Relaxed surfaces of LaIr2O6 (P-31m)

Miller indices refer to the conventional cell with roughly a = 5.3 Å, c = 5.0 Å. A slab's termination, or an adsorbate's site, needn't be the most stable one. Unless it was free, the lattice is the bulk crystal's, which may come from another functional.

A (0001) slab (16 Ir, 8 La and 48 O atoms), relaxed in r2SCAN with the first 38 atoms held:
72
Lattice="5.2637 0 0 0 9.117 0 0 0 36.0896" pbc="T T F"
La 0 0 12.932
La 2.632 4.558 12.932
O 3.336 0 14.429
O 0.964 1.67 14.429
O 3.596 2.889 14.429
O 0.704 4.558 14.429
O 3.596 6.228 14.429
O 0.964 7.447 14.429
Ir 2.632 1.519 15.489
Ir 0 3.039 15.489
Ir 0 6.078 15.489
Ir 2.632 7.597 15.489
O 1.928 0 16.548
O 4.3 1.67 16.548
O 1.668 2.889 16.548
O 4.56 4.558 16.548
O 1.668 6.228 16.548
O 4.3 7.447 16.548
La 0 0 18.045
La 2.632 4.558 18.045
O 3.336 0 19.541
O 0.964 1.67 19.541
O 3.596 2.889 19.541
O 0.704 4.558 19.541
O 3.596 6.228 19.541
O 0.964 7.447 19.541
Ir 2.632 1.519 20.601
Ir 0 3.039 20.601
Ir 0 6.078 20.601
Ir 2.632 7.597 20.601
O 1.928 0 21.661
O 4.3 1.67 21.661
O 1.668 2.889 21.661
O 4.56 4.558 21.661
O 1.668 6.228 21.661
O 4.3 7.447 21.661
La 0 0 23.157
La 2.632 4.558 23.157
O 2.957 0 8.915
La 5.222 0 9.134
O 1.061 1.978 9.104
O 1.061 7.139 9.104
O 3.681 2.878 9.353
O 3.681 6.238 9.353
O 0.657 4.558 9.462
Ir 2.612 1.564 10.205
Ir 2.612 7.553 10.205
Ir 0.036 3.078 10.38
Ir 0.036 6.039 10.38
O 1.682 0 11.083
O 4.406 1.395 11.182
O 4.406 7.722 11.182
O 1.696 2.821 11.473
O 1.696 6.296 11.473
O 4.605 4.558 11.578
O 3.294 0 24.511
O 0.941 1.737 24.617
O 0.941 7.38 24.617
O 3.494 3.164 24.907
O 3.494 5.953 24.907
O 0.955 4.558 25.007
Ir 2.6 1.481 25.709
Ir 2.6 7.636 25.709
Ir 0.024 2.995 25.884
Ir 0.024 6.122 25.884
O 1.98 0 26.628
O 4.219 1.68 26.736
O 4.219 7.437 26.736
O 1.576 2.581 26.986
La 2.679 4.558 26.956
O 1.576 6.536 26.986
O 4.944 4.558 27.174

A (0001) slab (8 Ir, 4 La and 24 O atoms, net moment 0.1 μB), relaxed in r2SCAN with the first 18 atoms held:
36
Lattice="5.2637 0 0 -2.6318 4.5585 0 0 0 34.5933" pbc="T T F"
O 3.336 0 12.932
O 0.964 1.67 12.932
O -1.668 2.889 12.932
Ir 2.632 1.519 13.992
Ir 0 3.039 13.992
O 1.928 0 15.052
O -0.964 1.67 15.052
O 1.668 2.889 15.052
La 0 0 16.548
O 3.336 0 18.045
O 0.964 1.67 18.045
O -1.668 2.889 18.045
Ir 2.632 1.519 19.105
Ir 0 3.039 19.105
O 1.928 0 20.165
O -0.964 1.67 20.165
O 1.668 2.889 20.165
La 0 0 21.661
O 3.235 0 7.91
O 1.014 1.757 7.91
O -1.617 2.801 7.91
Ir 2.632 1.519 8.876
Ir 0 3.039 8.876
O 1.977 0 9.992
O -0.989 1.712 9.992
O 1.643 2.846 9.992
La 0 0 11.413
O 3.633 0 23.451
O 0.815 1.412 23.451
O -1.817 3.147 23.451
Ir 2.632 1.519 24.431
Ir 0 3.039 24.431
La 0 0 25.436
O 2.321 0 25.653
O -1.16 2.01 25.653
O 1.472 2.549 25.653

A (10-11) slab (16 Ir, 8 La and 48 O atoms), relaxed in r2SCAN:
72
Lattice="5.2637 0 0 0 13.6991 0 0 0 28.1675" pbc="T T F"
O 3.572 3.064 7.888
O 0.941 9.913 7.888
O 4.594 5.783 8.014
O 1.962 12.633 8.014
Ir 5.091 4.093 8.471
Ir 2.46 10.942 8.47
O 0.826 2.363 8.649
O 3.458 9.213 8.649
La 0.012 0.06 9.117
La 2.644 6.91 9.117
O 1.626 4.718 9.191
O 4.258 11.568 9.19
Ir 2.52 2.959 9.481
Ir 5.152 9.808 9.481
O 3.259 1.12 9.933
O 0.628 7.969 9.934
O 4.246 3.768 10.15
O 1.615 10.618 10.15
O 3.562 6.841 11.184
O 0.93 13.69 11.184
O 1.867 2.693 11.35
O 4.5 9.543 11.35
Ir 2.607 0.905 11.79
Ir 5.239 7.755 11.791
O 0.943 6.044 12.117
O 3.575 12.894 12.116
La 0.028 3.804 12.439
La 2.66 10.654 12.439
O 4.248 1.59 12.621
O 1.616 8.44 12.622
Ir 2.602 6.731 12.953
Ir 5.233 13.581 12.953
O 3.326 4.928 13.364
O 0.695 11.777 13.364
O 1.644 0.783 13.524
O 4.276 7.633 13.524
O 0.988 3.814 14.644
O 3.619 10.664 14.644
O 1.937 6.52 14.804
O 4.569 13.37 14.804
Ir 2.662 4.716 15.214
Ir 0.03 11.566 15.214
O 3.647 3.008 15.546
O 1.015 9.858 15.547
La 2.603 0.794 15.729
La 5.235 7.643 15.729
O 4.321 5.403 16.051
O 1.689 12.253 16.051
Ir 0.025 3.693 16.377
Ir 2.656 10.542 16.377
O 0.764 1.904 16.817
O 3.396 8.754 16.818
O 1.702 4.606 16.983
O 4.334 11.456 16.983
O 3.649 0.83 18.018
O 1.017 7.679 18.018
O 4.636 3.478 18.234
O 2.004 10.328 18.234
Ir 0.112 1.639 18.686
Ir 2.744 8.489 18.686
O 3.638 6.729 18.977
O 1.006 13.579 18.977
La 2.62 4.537 19.05
La 5.252 11.387 19.05
O 1.806 2.235 19.519
O 4.438 9.084 19.519
Ir 2.804 0.506 19.697
Ir 0.172 7.355 19.697
O 0.67 5.664 20.154
O 3.302 12.514 20.154
O 4.323 1.534 20.279
O 1.691 8.383 20.279

A (10-12) slab (20 Ir, 10 La and 60 O atoms, net moment 0.8 μB), relaxed in r2SCAN with the first 42 atoms held:
90
Lattice="5.2637 0 0 0 20.9051 0 0 0 29.2329" pbc="T T F"
O 0.964 1.776 12.279
O 0.964 12.228 12.279
La 2.632 8.977 12.387
La 2.632 19.43 12.387
O 4.3 5.726 12.495
O 4.3 16.178 12.495
O 3.596 0.713 12.875
O 3.596 11.165 12.875
Ir 2.632 2.425 13.13
Ir 2.632 12.878 13.13
O 1.928 4.269 13.311
O 1.928 14.722 13.311
O 0.704 9.709 13.692
O 0.704 20.161 13.692
Ir 0 1.1 13.873
Ir 0 11.553 13.873
O 4.3 2.813 14.128
O 4.3 13.265 14.128
O 3.596 8.252 14.509
O 3.596 18.705 14.509
La 0 5.001 14.616
La 0 15.454 14.616
O 1.668 1.75 14.724
O 1.668 12.202 14.724
O 0.964 7.189 15.105
O 0.964 17.642 15.105
Ir 0 8.902 15.36
Ir 0 19.354 15.36
O 4.56 0.293 15.541
O 4.56 10.746 15.541
O 3.336 5.733 15.922
O 3.336 16.185 15.922
Ir 2.632 7.577 16.103
Ir 2.632 18.029 16.103
O 1.668 9.289 16.358
O 1.668 19.742 16.358
O 0.964 4.276 16.738
O 0.964 14.729 16.738
La 2.632 1.025 16.846
La 2.632 11.478 16.846
O 4.3 8.226 16.954
O 4.3 18.679 16.954
O 0.863 20.728 7.908
O 3.441 19.845 8.176
Ir 2.343 0.524 8.832
O 0.205 17.881 8.807
O 2.101 2.284 8.903
La 2.533 17.851 8.969
Ir 5.069 19.856 9.251
O 4.208 0.684 9.757
O 3.683 16.039 9.879
O 3.596 5.805 10.145
O 1.147 15.492 10.061
O 1.717 19.945 10.07
La 0.032 2.647 10.338
O 0.871 4.921 10.64
Ir 5.216 17.027 10.642
O 4.233 18.778 10.758
Ir 5.113 6.599 11.001
O 4.643 8.371 11.095
O 3.008 13.632 11.314
La 5.253 14.033 11.317
O 1.797 17.518 11.393
O 3.297 3.288 11.47
Ir 2.589 15.614 11.49
Ir 2.55 5.16 11.625
O 1.653 6.931 11.899
O 3.633 13.667 17.277
O 3.594 3.111 17.355
Ir 2.695 4.875 17.619
Ir 2.649 15.383 17.608
O 2.066 17.203 17.707
O 1.945 6.744 17.758
O 0.628 1.715 18.099
O 0.748 12.179 18.095
Ir 0.125 3.471 18.249
Ir 0.016 14.023 18.354
O 4.379 5.16 18.596
O 4.242 15.589 18.621
La 5.23 7.481 18.939
O 3.716 10.655 18.904
O 1.643 4.267 19.104
O 1.625 14.723 19.072
O 0.992 9.503 19.506
Ir 0.134 11.297 19.808
O 4.729 13.096 19.919
O 3.219 8.115 20.223
Ir 2.817 9.886 20.41
O 1.748 11.407 20.778
O 4.346 10.577 21.272

A (2-1-12) slab (24 Ir, 12 La and 72 O atoms), relaxed in r2SCAN:
108
Lattice="9.117 0 0 0 14.6756 0 0 0 27.3094" pbc="T T F"
O 0 3.973 7.896
O 0 11.311 7.896
O 1.611 1.771 8.787
O 7.506 1.771 8.787
O 1.611 9.108 8.787
O 7.506 9.108 8.787
Ir 1.472 3.569 9.123
Ir 7.645 3.569 9.123
Ir 1.472 10.907 9.123
Ir 7.645 10.907 9.123
La 0 7.328 9.207
La 0 14.666 9.207
O 1.711 5.577 9.383
O 7.406 5.577 9.383
O 1.711 12.915 9.383
O 7.406 12.915 9.383
O 4.558 5.827 9.64
O 4.558 13.165 9.64
O 0 3.742 10.326
O 0 11.08 10.326
O 3.009 3.61 10.414
O 6.108 3.61 10.414
O 3.009 10.948 10.414
O 6.108 10.948 10.414
Ir 3.053 5.581 10.811
Ir 6.064 5.581 10.811
Ir 3.053 12.919 10.811
Ir 6.064 12.919 10.811
La 4.558 1.942 11.026
La 4.558 9.28 11.026
O 2.87 0.174 11.267
O 6.247 0.174 11.267
O 2.87 7.512 11.267
O 6.247 7.512 11.267
O 0 0.344 11.451
O 0 7.682 11.451
O 4.558 5.381 12.094
O 4.558 12.719 12.094
O 1.691 5.483 12.271
O 7.426 5.483 12.271
O 1.691 12.821 12.271
O 7.426 12.821 12.271
Ir 1.538 0.098 12.721
Ir 7.579 0.098 12.721
Ir 1.538 7.435 12.721
Ir 7.579 7.435 12.721
La 0 3.862 12.878
La 0 11.199 12.878
O 1.656 2.039 13.148
O 7.461 2.039 13.148
O 1.656 9.377 13.148
O 7.461 9.377 13.148
O 4.558 2.278 13.335
O 4.558 9.616 13.335
O 0 7.161 13.974
O 0 14.499 13.974
O 2.902 0.063 14.162
O 6.215 0.063 14.162
O 2.902 7.401 14.162
O 6.215 7.401 14.162
La 4.558 5.578 14.431
La 4.558 12.916 14.431
Ir 3.02 2.004 14.588
Ir 6.097 2.004 14.588
Ir 3.02 9.342 14.588
Ir 6.097 9.342 14.588
O 2.867 3.957 15.039
O 6.25 3.957 15.039
O 2.867 11.294 15.039
O 6.25 11.294 15.039
O 0 4.059 15.216
O 0 11.397 15.216
O 4.558 1.758 15.859
O 4.558 9.095 15.859
O 1.688 1.928 16.042
O 7.429 1.928 16.042
O 1.688 9.266 16.042
O 7.429 9.266 16.042
La 0 0.16 16.284
La 0 7.498 16.284
Ir 1.506 3.859 16.498
Ir 7.611 3.859 16.498
Ir 1.506 11.196 16.498
Ir 7.611 11.196 16.498
O 1.549 5.83 16.895
O 7.568 5.83 16.895
O 1.549 13.168 16.895
O 7.568 13.168 16.895
O 4.558 5.698 16.983
O 4.558 13.036 16.983
O 0 3.612 17.669
O 0 10.95 17.669
O 2.847 3.862 17.926
O 6.27 3.862 17.926
O 2.847 11.2 17.926
O 6.27 11.2 17.926
La 4.558 2.111 18.103
La 4.558 9.449 18.103
Ir 3.087 5.87 18.187
Ir 6.03 5.87 18.187
Ir 3.087 13.208 18.187
Ir 6.03 13.208 18.187
O 2.947 0.331 18.522
O 6.169 0.331 18.522
O 2.947 7.669 18.522
O 6.169 7.669 18.522
O 4.558 5.466 19.414
O 4.558 12.804 19.414
